Relaxed structures from a DFT study of the reaction SiMe3* → SiMe2* + Me* (further dissociation; following SiMe3(NMe2) → SiMe3* + NMe2*; the grafted Si is bonded to one Ir of the surface) on bare Ir(111)

They can include metastable forms and reference structures, such as a clean host or a free molecule. Learned potentials proposed many of the starting structures, and made any amorphous part.

A slab (C5H15Ir64NSi), relaxed in r2SCAN+rVV10 with the first 32 atoms held:
86
Lattice="10.8437 0 0 -5.4218 9.3909 0 0 0 22.5" pbc="T T F"
Ir 0 1.565 6
Ir 2.711 1.565 6
Ir 5.422 1.565 6
Ir 8.133 1.565 6
Ir -1.355 3.913 6
Ir 1.355 3.913 6
Ir 4.066 3.913 6
Ir 6.777 3.913 6
Ir -2.711 6.261 6
Ir 0 6.261 6
Ir 2.711 6.261 6
Ir 5.422 6.261 6
Ir -4.066 8.608 6
Ir -1.355 8.608 6
Ir 1.355 8.608 6
Ir 4.066 8.608 6
Ir 1.355 0.783 8.213
Ir 4.066 0.783 8.213
Ir 6.777 0.783 8.213
Ir 9.488 0.783 8.213
Ir 0 3.13 8.213
Ir 2.711 3.13 8.213
Ir 5.422 3.13 8.213
Ir 8.133 3.13 8.213
Ir -1.356 5.478 8.213
Ir 1.355 5.478 8.213
Ir 4.066 5.478 8.213
Ir 6.777 5.478 8.213
Ir -2.711 7.826 8.213
Ir 0 7.826 8.213
Ir 2.711 7.826 8.213
Ir 5.422 7.826 8.213
Ir -0.004 0.012 10.392
Ir 2.707 0.006 10.382
Ir 5.417 0.002 10.384
Ir 8.131 0.011 10.39
Ir -1.355 2.361 10.4
Ir 1.349 2.361 10.396
Ir 4.064 2.358 10.391
Ir 6.777 2.353 10.389
Ir -2.707 4.688 10.403
Ir 0.013 4.673 10.448
Ir 2.705 4.692 10.392
Ir 5.404 4.682 10.427
Ir -1.356 7.026 10.381
Ir 1.345 7.036 10.39
Ir 4.063 7.046 10.382
Ir 6.778 7.03 10.384
Ir 2.711 1.498 12.531
Ir 2.711 6.329 12.536
Ir -0.006 1.559 12.567
Ir 5.428 1.556 12.563
Ir 8.125 1.553 12.566
Ir 6.754 3.907 12.568
Ir -2.716 6.275 12.563
Ir -0.006 6.273 12.567
Ir 5.427 6.272 12.562
Ir -4.071 8.594 12.564
Ir -1.353 8.596 12.56
Ir 1.342 8.621 12.565
Ir 4.078 8.622 12.566
Ir -1.378 3.907 12.694
Ir 1.399 3.928 12.703
Ir 4.043 3.929 12.676
N 2.779 3.901 14.363
H 2.698 1.782 14.682
H 2.719 6.016 14.714
Si -1.669 3.922 15.088
C 2.869 2.722 15.236
C 2.858 5.067 15.257
H 6.851 3.015 15.442
H 6.831 4.789 15.422
H 0.079 5.703 15.433
H 0.107 2.175 15.45
H 9.337 1.511 15.647
H -1.546 6.339 15.636
H 3.865 2.668 15.685
C 7.401 3.911 15.741
H 3.842 5.098 15.736
C -0.908 5.474 15.842
C -0.885 2.387 15.854
H 2.109 2.781 16.021
H 2.075 5.002 16.018
H 7.451 3.924 16.837
H -0.805 2.501 16.942
H -0.821 5.366 16.929

A slab (C5H15Ir64NSi), relaxed in r2SCAN+rVV10 with the first 32 atoms held:
86
Lattice="10.8437 0 0 -5.4218 9.3909 0 0 0 22.5" pbc="T T F"
Ir 0 1.565 6
Ir 2.711 1.565 6
Ir 5.422 1.565 6
Ir 8.133 1.565 6
Ir -1.355 3.913 6
Ir 1.355 3.913 6
Ir 4.066 3.913 6
Ir 6.777 3.913 6
Ir -2.711 6.261 6
Ir 0 6.261 6
Ir 2.711 6.261 6
Ir 5.422 6.261 6
Ir -4.066 8.608 6
Ir -1.355 8.608 6
Ir 1.355 8.608 6
Ir 4.066 8.608 6
Ir 1.355 0.783 8.213
Ir 4.066 0.783 8.213
Ir 6.777 0.783 8.213
Ir 9.488 0.783 8.213
Ir 0 3.13 8.213
Ir 2.711 3.13 8.213
Ir 5.422 3.13 8.213
Ir 8.133 3.13 8.213
Ir -1.356 5.478 8.213
Ir 1.355 5.478 8.213
Ir 4.066 5.478 8.213
Ir 6.777 5.478 8.213
Ir -2.711 7.826 8.213
Ir 0 7.826 8.213
Ir 2.711 7.826 8.213
Ir 5.422 7.826 8.213
Ir 0.008 0.006 10.39
Ir 2.712 0.001 10.392
Ir 8.123 0 10.391
Ir 4.057 2.346 10.391
Ir 6.77 2.344 10.391
Ir -1.354 2.352 10.388
Ir 1.359 2.372 10.425
Ir -2.704 4.703 10.391
Ir 0.022 4.689 10.427
Ir 2.706 4.695 10.406
Ir 5.418 4.699 10.387
Ir -4.062 7.049 10.385
Ir -1.356 7.047 10.391
Ir 1.346 7.041 10.39
Ir 4.065 7.043 10.387
Ir -0.011 9.387 10.394
Ir -0.018 1.54 12.56
Ir 2.723 1.561 12.565
Ir 5.429 1.571 12.565
Ir 8.132 1.565 12.567
Ir -1.386 3.91 12.56
Ir 4.088 3.904 12.562
Ir 6.776 3.916 12.568
Ir -2.724 6.257 12.565
Ir 0.003 6.275 12.565
Ir 2.716 6.284 12.559
Ir 5.419 6.259 12.565
Ir -4.074 8.599 12.565
Ir 1.364 8.611 12.566
Ir 4.068 8.606 12.568
Ir -1.355 8.608 12.689
Ir 1.336 3.903 12.767
N 1.344 3.905 14.699
Si -1.305 8.629 15.09
H 0.187 2.224 15.189
H -0.691 3.75 15.189
H 3.381 4.067 15.173
H 2.502 5.588 15.175
C 0.277 3.291 15.449
C 2.411 4.521 15.441
H 2.579 1.163 15.487
H 5.675 1.167 15.479
H -2.153 6.304 15.518
H -0.388 6.339 15.469
H -3.747 9.037 15.515
H 1.14 9.035 15.477
C 2.615 0.118 15.816
C 5.627 0.119 15.792
C -1.274 6.886 15.81
H 0.446 3.389 16.524
H 2.249 4.426 16.517
H 2.674 0.106 16.91
H 5.582 0.091 16.887
H -1.242 6.94 16.904

A slab (C5H15Ir64NSi), relaxed in r2SCAN+rVV10 with the first 32 atoms held:
86
Lattice="10.8437 0 0 -5.4218 9.3909 0 0 0 22.5" pbc="T T F"
Ir 0 1.565 6
Ir 2.711 1.565 6
Ir 5.422 1.565 6
Ir 8.133 1.565 6
Ir -1.356 3.913 6
Ir 1.356 3.913 6
Ir 4.066 3.913 6
Ir 6.777 3.913 6
Ir -2.711 6.261 6
Ir 0 6.261 6
Ir 2.711 6.261 6
Ir 5.422 6.261 6
Ir -4.066 8.608 6
Ir -1.356 8.608 6
Ir 1.356 8.608 6
Ir 4.066 8.608 6
Ir 1.356 0.783 8.214
Ir 4.066 0.783 8.214
Ir 6.777 0.783 8.214
Ir 9.488 0.783 8.214
Ir 0 3.13 8.214
Ir 2.711 3.13 8.214
Ir 5.422 3.13 8.214
Ir 8.133 3.13 8.214
Ir -1.356 5.478 8.214
Ir 1.356 5.478 8.214
Ir 4.066 5.478 8.214
Ir 6.777 5.478 8.214
Ir -2.711 7.826 8.214
Ir 0 7.826 8.214
Ir 2.711 7.826 8.214
Ir 5.422 7.826 8.214
Ir 0.012 0.013 10.382
Ir 2.714 0.01 10.403
Ir 5.415 0.001 10.39
Ir 8.131 0 10.385
Ir -1.347 2.347 10.391
Ir 4.053 2.346 10.4
Ir 6.765 2.346 10.39
Ir 1.366 2.373 10.449
Ir 0.006 4.694 10.393
Ir 2.701 4.687 10.396
Ir 5.411 4.692 10.391
Ir 8.129 4.697 10.382
Ir -1.337 7.038 10.427
Ir 1.345 7.04 10.391
Ir 4.06 7.042 10.383
Ir -4.058 7.055 10.384
Ir -1.415 3.878 12.536
Ir 2.77 6.293 12.532
Ir 8.126 1.546 12.566
Ir -0.008 1.553 12.567
Ir 5.435 1.566 12.567
Ir 4.075 3.912 12.567
Ir 6.761 3.916 12.565
Ir -2.722 6.26 12.562
Ir 5.437 6.263 12.564
Ir -4.076 8.595 12.564
Ir -1.339 8.591 12.569
Ir 1.361 8.619 12.562
Ir 4.076 8.616 12.562
Ir 2.728 1.548 12.694
Ir 1.324 3.942 12.705
Ir -0.003 6.23 12.674
N 0.653 5.152 14.363
H -1.143 4.035 14.715
H 2.524 6.153 14.679
Si 2.858 1.284 15.087
C 1.63 5.82 15.235
C -0.395 4.637 15.258
H 0.443 1.915 15.439
H -2.162 8.21 15.432
H -0.626 9.099 15.426
H 3.489 3.693 15.457
H 0.701 0.189 15.64
H 4.869 2.624 15.642
H -0.918 5.473 15.732
H 1.175 6.704 15.693
C -1.674 9.139 15.739
C 1.134 1.173 15.845
C 3.801 2.725 15.855
H 0.055 3.997 16.023
H 1.969 5.129 16.013
H -1.695 9.184 16.835
H 1.187 1.301 16.932
H 3.669 2.733 16.943

A slab (C5H15Ir64NSi), relaxed in r2SCAN+rVV10 with the first 32 atoms held:
86
Lattice="10.8437 0 0 -5.4218 9.3909 0 0 0 22.5" pbc="T T F"
Ir 0 1.565 6
Ir 2.711 1.565 6
Ir 5.422 1.565 6
Ir 8.133 1.565 6
Ir -1.355 3.913 6
Ir 1.355 3.913 6
Ir 4.066 3.913 6
Ir 6.777 3.913 6
Ir -2.711 6.261 6
Ir 0 6.261 6
Ir 2.711 6.261 6
Ir 5.422 6.261 6
Ir -4.066 8.608 6
Ir -1.355 8.608 6
Ir 1.355 8.608 6
Ir 4.066 8.608 6
Ir 1.355 0.783 8.213
Ir 4.066 0.783 8.213
Ir 6.777 0.783 8.213
Ir 9.488 0.783 8.213
Ir 0 3.13 8.213
Ir 2.711 3.13 8.213
Ir 5.422 3.13 8.213
Ir 8.133 3.13 8.213
Ir -1.356 5.478 8.213
Ir 1.355 5.478 8.213
Ir 4.066 5.478 8.213
Ir 6.777 5.478 8.213
Ir -2.711 7.826 8.213
Ir 0 7.826 8.213
Ir 2.711 7.826 8.213
Ir 5.422 7.826 8.213
Ir -0.007 0.011 10.404
Ir 2.693 0.013 10.381
Ir 5.418 -0.001 10.384
Ir 8.135 0.001 10.388
Ir -1.346 2.346 10.401
Ir 4.052 2.348 10.388
Ir 6.782 2.346 10.388
Ir 1.339 2.375 10.447
Ir -2.706 4.691 10.392
Ir 0.006 4.687 10.396
Ir 2.703 4.695 10.393
Ir 5.42 4.695 10.381
Ir -1.356 7.042 10.382
Ir 1.361 7.039 10.392
Ir 4.041 7.039 10.427
Ir 6.762 7.055 10.382
Ir 4.127 3.878 12.537
Ir -0.058 6.292 12.529
Ir 5.427 1.547 12.565
Ir 2.719 1.554 12.567
Ir 8.119 1.565 12.566
Ir -1.364 3.911 12.568
Ir 6.795 3.915 12.565
Ir -2.726 6.264 12.563
Ir 5.434 6.259 12.561
Ir -4.057 8.596 12.564
Ir -1.365 8.616 12.56
Ir 1.349 8.619 12.562
Ir 4.049 8.59 12.569
Ir -0.017 1.548 12.693
Ir 1.39 3.941 12.705
Ir 2.715 6.231 12.678
N 2.056 5.15 14.363
H 3.859 4.042 14.714
H 0.186 6.151 14.679
Si -0.159 1.289 15.086
C 1.079 5.815 15.236
C 3.103 4.633 15.258
H 2.261 1.902 15.436
H -0.795 3.702 15.434
H 4.834 8.218 15.424
H 3.31 9.127 15.437
H 1.989 0.179 15.64
H 8.677 2.628 15.657
H 3.618 5.468 15.744
H 1.534 6.696 15.698
C 4.36 9.153 15.739
C 1.564 1.166 15.844
C -1.095 2.738 15.85
H 2.654 3.982 16.014
H 0.738 5.121 16.01
H 4.393 9.192 16.836
H 1.511 1.297 16.931
H -0.945 2.762 16.936

A slab (C5H15Ir64NSi), relaxed in r2SCAN+rVV10 with the first 32 atoms held:
86
Lattice="10.8437 0 0 -5.4218 9.3909 0 0 0 22.5" pbc="T T F"
Ir 0 1.565 6
Ir 2.711 1.565 6
Ir 5.422 1.565 6
Ir 8.133 1.565 6
Ir -1.355 3.913 6
Ir 1.355 3.913 6
Ir 4.066 3.913 6
Ir 6.777 3.913 6
Ir -2.711 6.261 6
Ir 0 6.261 6
Ir 2.711 6.261 6
Ir 5.422 6.261 6
Ir -4.066 8.608 6
Ir -1.355 8.608 6
Ir 1.355 8.608 6
Ir 4.066 8.608 6
Ir 1.355 0.783 8.213
Ir 4.066 0.783 8.213
Ir 6.777 0.783 8.213
Ir 9.488 0.783 8.213
Ir 0 3.13 8.213
Ir 2.711 3.13 8.213
Ir 5.422 3.13 8.213
Ir 8.133 3.13 8.213
Ir -1.356 5.478 8.213
Ir 1.355 5.478 8.213
Ir 4.066 5.478 8.213
Ir 6.777 5.478 8.213
Ir -2.711 7.826 8.213
Ir 0 7.826 8.213
Ir 2.711 7.826 8.213
Ir 5.422 7.826 8.213
Ir 0.002 0.013 10.419
Ir 2.687 0.007 10.385
Ir 8.141 0.005 10.391
Ir 4.049 2.344 10.384
Ir -1.356 2.36 10.406
Ir 1.337 2.375 10.439
Ir 6.784 2.351 10.382
Ir -2.702 4.693 10.409
Ir -0.007 4.684 10.418
Ir 2.699 4.698 10.39
Ir 5.427 4.701 10.384
Ir -1.36 7.039 10.38
Ir 1.356 7.036 10.39
Ir 4.042 7.042 10.424
Ir 6.762 7.047 10.372
Ir -0.008 9.387 10.384
Ir 4.126 3.881 12.531
Ir -0.06 6.301 12.528
Ir 5.429 1.548 12.56
Ir 2.739 1.573 12.559
Ir 8.113 1.557 12.558
Ir 6.776 3.911 12.555
Ir -2.732 6.287 12.558
Ir 5.43 6.257 12.558
Ir -1.361 8.615 12.563
Ir 1.345 8.62 12.562
Ir 4.024 8.587 12.578
Ir -0.009 1.578 12.655
Ir -1.376 3.903 12.693
Ir 1.393 3.945 12.695
Ir 2.718 6.231 12.676
Ir -4.053 8.584 12.669
N 2.059 5.144 14.357
Si 0.615 0.348 14.588
H 3.862 4.032 14.696
H 0.218 6.191 14.674
C -1.548 3.854 14.797
H 8.466 3.21 15.093
H -0.624 3.455 15.217
C 3.094 4.6 15.248
H -1.731 4.862 15.174
C 1.091 5.812 15.235
H 3.892 8.517 15.185
H 2.746 1.485 15.313
H 1.565 6.67 15.722
C 4.71 9.014 15.717
C 1.869 1.055 15.802
H 3.6 5.417 15.772
H 2.637 3.917 15.971
H 0.718 5.112 15.988
H 9.698 0.428 16.32
H 1.389 1.828 16.411
H 5.171 8.285 16.392
H 2.21 0.261 16.474

A slab (C5H15Ir64NSi), relaxed in r2SCAN+rVV10 with the first 32 atoms held:
86
Lattice="10.8437 0 0 -5.4218 9.3909 0 0 0 22.5" pbc="T T F"
Ir 0 1.565 6
Ir 2.711 1.565 6
Ir 5.422 1.565 6
Ir 8.133 1.565 6
Ir -1.355 3.913 6
Ir 1.355 3.913 6
Ir 4.066 3.913 6
Ir 6.777 3.913 6
Ir -2.711 6.261 6
Ir 0 6.261 6
Ir 2.711 6.261 6
Ir 5.422 6.261 6
Ir -4.066 8.608 6
Ir -1.355 8.608 6
Ir 1.355 8.608 6
Ir 4.066 8.608 6
Ir 1.355 0.783 8.213
Ir 4.066 0.783 8.213
Ir 6.777 0.783 8.213
Ir 9.488 0.783 8.213
Ir 0 3.13 8.213
Ir 2.711 3.13 8.213
Ir 5.422 3.13 8.213
Ir 8.133 3.13 8.213
Ir -1.356 5.478 8.213
Ir 1.355 5.478 8.213
Ir 4.066 5.478 8.213
Ir 6.777 5.478 8.213
Ir -2.711 7.826 8.213
Ir 0 7.826 8.213
Ir 2.711 7.826 8.213
Ir 5.422 7.826 8.213
Ir -0.006 0.015 10.398
Ir 2.695 0.024 10.398
Ir 5.416 0.004 10.383
Ir 8.134 0.008 10.391
Ir 4.05 2.342 10.409
Ir 9.492 2.337 10.412
Ir 6.772 2.35 10.378
Ir 0.006 4.679 10.399
Ir 2.705 4.691 10.39
Ir 5.419 4.688 10.384
Ir 8.136 4.687 10.388
Ir -1.358 7.046 10.379
Ir 1.362 7.044 10.392
Ir 4.04 7.044 10.423
Ir 6.764 7.058 10.381
Ir 1.359 2.371 10.454
Ir 4.127 3.89 12.536
Ir -0.059 6.291 12.526
Ir 5.444 1.545 12.559
Ir -0.003 1.561 12.646
Ir -1.368 3.94 12.569
Ir 6.791 3.915 12.561
Ir -2.729 6.265 12.561
Ir 5.434 6.256 12.562
Ir -4.07 8.586 12.557
Ir -1.356 8.602 12.55
Ir 1.344 8.614 12.563
Ir 4.054 8.571 12.566
Ir 2.71 1.538 12.684
Ir 8.102 1.559 12.673
Ir 1.393 3.953 12.69
Ir 2.715 6.235 12.677
N 2.055 5.148 14.359
Si 9.484 1.532 14.595
H 3.876 4.071 14.7
H 0.188 6.153 14.67
C 2.707 1.377 14.793
H 2.511 0.346 15.09
H 3.68 1.681 15.184
H 1.922 2.017 15.197
C 3.108 4.641 15.249
C 1.062 5.783 15.234
H 4.1 8.47 15.221
H -1.424 3.963 15.284
C 9.52 0.039 15.746
H 3.609 5.481 15.742
H 1.51 6.639 15.748
C -1.395 2.992 15.785
H 2.674 3.973 15.999
H 0.693 5.057 15.965
H 8.647 0.07 16.406
H 10.422 0.086 16.366
H 8.562 2.915 16.422
H -0.512 2.953 16.431

A slab (C5H15Ir64NSi), relaxed in r2SCAN+rVV10 with the first 32 atoms held:
86
Lattice="10.8437 0 0 -5.4218 9.3909 0 0 0 22.5" pbc="T T F"
Ir 0 1.565 6
Ir 2.711 1.565 6
Ir 5.422 1.565 6
Ir 8.133 1.565 6
Ir -1.355 3.913 6
Ir 1.355 3.913 6
Ir 4.066 3.913 6
Ir 6.777 3.913 6
Ir -2.711 6.261 6
Ir 0 6.261 6
Ir 2.711 6.261 6
Ir 5.422 6.261 6
Ir -4.066 8.608 6
Ir -1.355 8.608 6
Ir 1.355 8.608 6
Ir 4.066 8.608 6
Ir 1.355 0.783 8.213
Ir 4.066 0.783 8.213
Ir 6.777 0.783 8.213
Ir 9.488 0.783 8.213
Ir 0 3.13 8.213
Ir 2.711 3.13 8.213
Ir 5.422 3.13 8.213
Ir 8.133 3.13 8.213
Ir -1.356 5.478 8.213
Ir 1.355 5.478 8.213
Ir 4.066 5.478 8.213
Ir 6.777 5.478 8.213
Ir -2.711 7.826 8.213
Ir 0 7.826 8.213
Ir 2.711 7.826 8.213
Ir 5.422 7.826 8.213
Ir 2.688 0.013 10.383
Ir -1.347 2.346 10.392
Ir 4.055 2.347 10.383
Ir 6.784 2.341 10.388
Ir 1.343 2.38 10.441
Ir -2.705 4.692 10.386
Ir 0.01 4.689 10.398
Ir 2.706 4.697 10.39
Ir 5.413 4.704 10.381
Ir -1.357 7.042 10.378
Ir 1.365 7.038 10.394
Ir 4.041 7.046 10.45
Ir 6.756 7.057 10.38
Ir 0.003 9.388 10.383
Ir 2.723 9.382 10.409
Ir 5.404 9.388 10.414
Ir 4.119 3.872 12.536
Ir -0.053 6.285 12.533
Ir 2.749 1.542 12.571
Ir 5.431 1.55 12.564
Ir -0.001 1.568 12.626
Ir 8.117 1.57 12.562
Ir -1.383 3.925 12.563
Ir 6.788 3.914 12.564
Ir 2.7 6.209 12.645
Ir -2.721 6.262 12.559
Ir 5.447 6.251 12.559
Ir -4.054 8.591 12.559
Ir -1.365 8.612 12.56
Ir 1.337 8.617 12.557
Ir 4.054 8.605 12.686
Ir 1.38 3.93 12.947
N 2.138 5.269 14.43
Si 0.537 2.485 14.685
H 0.28 6.274 14.743
H 3.922 4.141 14.766
C 4.03 8.586 14.797
H 3.92 7.562 15.153
H 4.967 8.988 15.18
H 3.196 9.189 15.162
C 3.205 4.769 15.312
C 1.182 5.976 15.296
H 2.766 1.522 15.375
H -1.462 3.867 15.366
H 3.752 5.613 15.744
H 1.652 6.882 15.693
C 1.775 1.634 15.825
C -0.825 3.108 15.826
H 1.406 0.626 16.041
H 9.379 2.252 16.067
H 2.771 4.169 16.117
H 0.872 5.329 16.121
H 1.873 2.159 16.78
H -0.425 3.497 16.767

A slab (C5H15Ir64NSi), relaxed in r2SCAN+rVV10 with the first 32 atoms held:
86
Lattice="10.8437 0 0 -5.4218 9.3909 0 0 0 22.5" pbc="T T F"
Ir 0 1.565 6
Ir 2.711 1.565 6
Ir 5.422 1.565 6
Ir 8.133 1.565 6
Ir -1.356 3.913 6
Ir 1.356 3.913 6
Ir 4.066 3.913 6
Ir 6.777 3.913 6
Ir -2.711 6.261 6
Ir 0 6.261 6
Ir 2.711 6.261 6
Ir 5.422 6.261 6
Ir -4.066 8.608 6
Ir -1.356 8.608 6
Ir 1.356 8.608 6
Ir 4.066 8.608 6
Ir 1.356 0.783 8.214
Ir 4.066 0.783 8.214
Ir 6.777 0.783 8.214
Ir 9.488 0.783 8.214
Ir 0 3.13 8.214
Ir 2.711 3.13 8.214
Ir 5.422 3.13 8.214
Ir 8.133 3.13 8.214
Ir -1.356 5.478 8.214
Ir 1.356 5.478 8.214
Ir 4.066 5.478 8.214
Ir 6.777 5.478 8.214
Ir -2.711 7.826 8.214
Ir 0 7.826 8.214
Ir 2.711 7.826 8.214
Ir 5.422 7.826 8.214
Ir -0.002 0.012 10.421
Ir 2.687 0.008 10.382
Ir 5.419 0.001 10.384
Ir 8.141 0.014 10.41
Ir 4.054 2.345 10.386
Ir 6.79 2.344 10.403
Ir 9.479 2.342 10.408
Ir 1.338 2.371 10.441
Ir -2.708 4.693 10.392
Ir 0.002 4.685 10.391
Ir 2.7 4.7 10.391
Ir 5.425 4.7 10.384
Ir -1.358 7.044 10.378
Ir 1.361 7.045 10.389
Ir 4.04 7.048 10.43
Ir 6.759 7.049 10.37
Ir 4.13 3.884 12.533
Ir -0.055 6.291 12.525
Ir 5.41 1.544 12.553
Ir 2.74 1.574 12.561
Ir -1.356 3.917 12.564
Ir 6.793 3.938 12.555
Ir -2.724 6.273 12.56
Ir 5.43 6.26 12.559
Ir -1.358 8.61 12.561
Ir 1.34 8.615 12.559
Ir 4.03 8.587 12.58
Ir -0.006 1.586 12.67
Ir 8.114 1.579 12.695
Ir 1.39 3.945 12.7
Ir 2.711 6.234 12.689
Ir -4.042 8.584 12.651
N 2.033 5.123 14.359
Si 0.672 0.34 14.586
H 3.854 4.05 14.707
H 0.188 6.176 14.66
C 7.923 1.71 14.796
H 7.094 2.366 15.068
H 7.735 0.715 15.198
H 8.848 2.113 15.209
C 1.011 5.715 15.233
H 4.006 8.436 15.226
H 2.791 1.518 15.294
C 3.067 4.59 15.259
C 4.881 8.853 15.734
C 1.93 1.061 15.788
H 3.544 5.414 15.799
H 0.572 4.938 15.867
H 1.459 6.5 15.851
H 2.616 3.888 15.967
H 5.423 8.023 16.199
H 2.297 0.264 16.444
H 1.442 1.815 16.415
H 9.959 0.136 16.523
